Sc4CSeS2 (I4/mmm)

This crystal was derived from Sc4CS3 (I4/mmm; itself a constructed crystal) by replacing 33.3% of the S by Se in an ordered pattern.

The DFT code relaxed the cell in r2SCAN, with the DFT code's soft PAW datasets, plane waves to 500 eV, Gaussian smearing of 0.1 eV. A copy was also relaxed with the hybrid HSE06, PBEsol and the machine-learned potential PET-OMat-S.

Computing times, on virtual CPUs of a shared AMD EPYC server
Method | k-points | One run
r2SCAN | 11×11×11 | 1.8 min on 1 CPU
PBEsol | 11×11×11 | 82 s on 1 CPU
r2SCAN+rVV10 | 11×11×11 | 74 s on 1 CPU
HSE06 | 9×9×9 | 51 s on 12 CPUs
PET-OMat-S | n/a | under 1 s on 1 CPU
One run is the wall time to compute the 8-atom cell from scratch, at fixed geometry with those k-points, plus any analysis of its bands, orbitals and charges, which differs between methods.

The formation energy's elemental references include diamond-cubic C and the S8 molecule. HSE06 tends to make a metal's bands too wide and its moments too large, so a GGA is often nearer to measurement. The density of states is a broadened average over interpolated bands, and can be 20% or more from the value at the Fermi level itself.

data_Sc4CSeS2
_symmetry_space_group_name_H-M 'I4/mmm'
_symmetry_Int_Tables_number 139
_cell_length_a 5.174
_cell_length_b 5.174
_cell_length_c 10.323
_cell_angle_alpha 90
_cell_angle_beta 90
_cell_angle_gamma 90
loop_
_atom_site_label
_atom_site_fract_x
_atom_site_fract_y
_atom_site_fract_z
C1 0 0 0
Se1 0 0 0.5
S1 0 0.5 0.25
Sc1 0 0.5 0
Sc2 0 0 0.2136

Property | r2SCAN | HSE06 | PBEsol | PET-OMat-S
Formation energy (eV/atom) | −1.741 | −1.660 | −1.583 | −1.490
Volume per atom (Å³) | 17.27 | 17.08 | 16.66 | 17.42
Bulk modulus (GPa) | 105 | 108 | 109 | 99
Density of states within 0.4 eV of E_F (states/eV per atom) | 0.36 | 0.30 | 0.35 | n/a
Shear modulus (GPa) | 75 | 77 | 75 | 64
Debye temperature from elasticity (K) | 551 | 557 | 548 | 511

It has no band gap in r2SCAN, and the states at the Fermi level are mainly Sc d. It has none in HSE06 either.

At 0 K, PBEsol finds no imaginary vibration at the zone centre, though PET-OMat-S finds it unstable, with imaginary vibration in a supercell of 64 atoms (down to 64i cm⁻¹).